Relaxed crystal structures

Ni6SnSe2 (I4mm), relaxed in r2SCAN:
{"group": "I4mm", "cell": {"a": 3.667, "c": 18.562}, "sites": [["Ni", "2a", 0, 0, 0], ["Ni", "2a", 0, 0, 0.2989], ["Ni", "4b", 0, 0.5, 0.0999], ["Ni", "4b", 0, 0.5, 0.3987], ["Sn", "2a", 0, 0, 0.4987], ["Se", "2a", 0, 0, 0.176], ["Se", "2a", 0, 0, 0.8156]]}

Ni6SnS2 (I4mm), relaxed in r2SCAN:
{"group": "I4mm", "cell": {"a": 3.609, "c": 18.042}, "sites": [["Ni", "2a", 0, 0, 0], ["Ni", "2a", 0, 0, 0.2915], ["Ni", "4b", 0, 0.5, 0.1056], ["Ni", "4b", 0, 0.5, 0.3928], ["Sn", "2a", 0, 0, 0.4985], ["S", "2a", 0, 0, 0.1745], ["S", "2a", 0, 0, 0.8182]]}

Ni4SnSi3 (Pm), relaxed in r2SCAN:
{"group": "Pm", "cell": {"a": 5.285, "b": 3.456, "c": 5.746, "beta": 90.05}, "sites": [["Ni", "1a", 0.003, 0, 0.178], ["Ni", "1a", 0.5193, 0, 0.282], ["Ni", "1b", 0.9782, 0.5, 0.8353], ["Ni", "1b", 0.5258, 0.5, 0.6908], ["Sn", "1a", 0.1872, 0, 0.5881], ["Si", "1a", 0.6856, 0, 0.9111], ["Si", "1b", 0.8062, 0.5, 0.3891], ["Si", "1b", 0.3202, 0.5, 0.0733]]}

MgNi4Al2Sn (P4/mmm), relaxed in r2SCAN:
{"group": "P4/mmm", "cell": {"a": 4.096, "c": 6.222}, "sites": [["Mg", "1a", 0, 0, 0], ["Sn", "1c", 0.5, 0.5, 0], ["Al", "1b", 0, 0, 0.5], ["Al", "1d", 0.5, 0.5, 0.5], ["Ni", "4i", 0, 0.5, 0.2797]]}

Li2Ni4Al3Sn (R3m), relaxed in r2SCAN:
{"group": "R3m", "cell": {"a": 4.107, "c": 25.919}, "sites": [["Sn", "3a", 0, 0, 0], ["Ni", "3a", 0, 0, 0.1024], ["Al", "3a", 0, 0, 0.197], ["Li", "3a", 0, 0, 0.295], ["Al", "3a", 0, 0, 0.4066], ["Ni", "3a", 0, 0, 0.5016], ["Li", "3a", 0, 0, 0.5986], ["Ni", "3a", 0, 0, 0.7083], ["Al", "3a", 0, 0, 0.8024], ["Ni", "3a", 0, 0, 0.8949]]}

Ni4Al3Sn (P4/mmm), relaxed in r2SCAN:
{"group": "P4/mmm", "cell": {"a": 4.093, "c": 6.032}, "sites": [["Al", "1a", 0, 0, 0], ["Sn", "1c", 0.5, 0.5, 0], ["Al", "1b", 0, 0, 0.5], ["Al", "1d", 0.5, 0.5, 0.5], ["Ni", "4i", 0, 0.5, 0.2675]]}

Ni2SnP (Pnma), relaxed in r2SCAN:
{"group": "Pnma", "cell": {"a": 12.935, "b": 3.554, "c": 5.045}, "sites": [["Ni", "4c", 0.0794, 0.25, 0.014], ["Ni", "4c", 0.1133, 0.25, 0.5004], ["Sn", "4c", 0.2941, 0.25, 0.2895], ["P", "4c", 0.9578, 0.25, 0.7138]]}

Ni3SnSi2 (Cmc21), relaxed in r2SCAN:
{"group": "Cmc2_1", "cell": {"a": 3.32, "b": 19.495, "c": 5.107}, "sites": [["Ni", "4a", 0, 0.0157, 0.99], ["Ni", "4a", 0, 0.6239, 0.0112], ["Ni", "4a", 0, 0.6597, 0.5016], ["Sn", "4a", 0, 0.7832, 0.3263], ["Si", "4a", 0, 0.5503, 0.6769], ["Si", "4a", 0, 0.0979, 0.3092]]}

Ni3SnSi2 (Cmc21), relaxed in PBE:
{"group": "Cmc2_1", "cell": {"a": 3.352, "b": 19.673, "c": 5.162}, "sites": [["Ni", "4a", 0, 0.0158, 0.99], ["Ni", "4a", 0, 0.6234, 0.0123], ["Ni", "4a", 0, 0.6594, 0.5021], ["Sn", "4a", 0, 0.7833, 0.3293], ["Si", "4a", 0, 0.5499, 0.6779], ["Si", "4a", 0, 0.0979, 0.3099]]}

Ni5SnSi4 (Cmc21), relaxed in r2SCAN:
{"group": "Cmc2_1", "cell": {"a": 3.233, "b": 31.473, "c": 5.179}, "sites": [["Ni", "4a", 0, 0.0114, 0.9932], ["Ni", "4a", 0, 0.5819, 0.0111], ["Ni", "4a", 0, 0.6015, 0.49], ["Ni", "4a", 0, 0.1706, 0.5148], ["Ni", "4a", 0, 0.1941, -0.0025], ["Sn", "4a", 0, 0.2708, 0.8298], ["Si", "4a", 0, 0.5338, 0.6851], ["Si", "4a", 0, 0.0564, 0.3262], ["Si", "4a", 0, 0.1288, 0.174], ["Si", "4a", 0, 0.6521, 0.8088]]}

Ni5SnSi4 (Cmc21), relaxed in r2SCAN:
{"group": "Cmc2_1", "cell": {"a": 3.351, "b": 30.574, "c": 5.086}, "sites": [["Ni", "4a", 0, 0.011, 0.9974], ["Ni", "4a", 0, 0.5805, 0.012], ["Ni", "4a", 0, 0.6015, 0.5122], ["Ni", "4a", 0, 0.1699, 0.49], ["Ni", "4a", 0, 0.1926, 0.9993], ["Sn", "4a", 0, 0.2714, 0.1756], ["Si", "4a", 0, 0.5305, 0.6841], ["Si", "4a", 0, 0.0612, 0.3252], ["Si", "4a", 0, 0.1231, 0.8254], ["Si", "4a", 0, 0.6542, 0.1926]]}

Ni5SnSi3P (Cmc21), relaxed in r2SCAN:
{"group": "Cmc2_1", "cell": {"a": 3.405, "b": 30.173, "c": 5.049}, "sites": [["Ni", "4a", 0, 0.0113, 0.9974], ["Ni", "4a", 0, 0.582, 0.0133], ["Ni", "4a", 0, 0.6027, 0.5074], ["Ni", "4a", 0, 0.1704, 0.4869], ["Ni", "4a", 0, 0.1918, 1.0051], ["Sn", "4a", 0, 0.2716, 0.1854], ["Si", "4a", 0, 0.5304, 0.6856], ["Si", "4a", 0, 0.0613, 0.3278], ["Si", "4a", 0, 0.1222, 0.8183], ["P", "4a", 0, 0.6552, 0.1972]]}

Ni5SnGeSi3 (Cmc21), relaxed in r2SCAN:
{"group": "Cmc2_1", "cell": {"a": 3.393, "b": 30.656, "c": 5.116}, "sites": [["Ni", "4a", 0, 0.0108, 0.9974], ["Ni", "4a", 0, 0.5795, 0.0106], ["Ni", "4a", 0, 0.6003, 0.5165], ["Ni", "4a", 0, 0.1716, 0.5014], ["Ni", "4a", 0, 0.1933, 0.9917], ["Sn", "4a", 0, 0.2701, 0.1846], ["Si", "4a", 0, 0.5297, 0.6845], ["Si", "4a", 0, 0.0609, 0.3242], ["Si", "4a", 0, 0.1221, 0.8203], ["Ge", "4a", 0, 0.6549, 0.1974]]}

Ni5SnSi4 (Cmc21), relaxed in PBEsol:
{"group": "Cmc2_1", "cell": {"a": 3.354, "b": 30.345, "c": 5.073}, "sites": [["Ni", "4a", 0, 0.0113, 0.9951], ["Ni", "4a", 0, 0.5801, 0.0128], ["Ni", "4a", 0, 0.6019, 0.5134], ["Ni", "4a", 0, 0.17, 0.4889], ["Ni", "4a", 0, 0.1927, 0.9974], ["Sn", "4a", 0, 0.2713, 0.1751], ["Si", "4a", 0, 0.53, 0.6833], ["Si", "4a", 0, 0.0617, 0.3243], ["Si", "4a", 0, 0.1226, 0.8243], ["Si", "4a", 0, 0.6545, 0.1917]]}
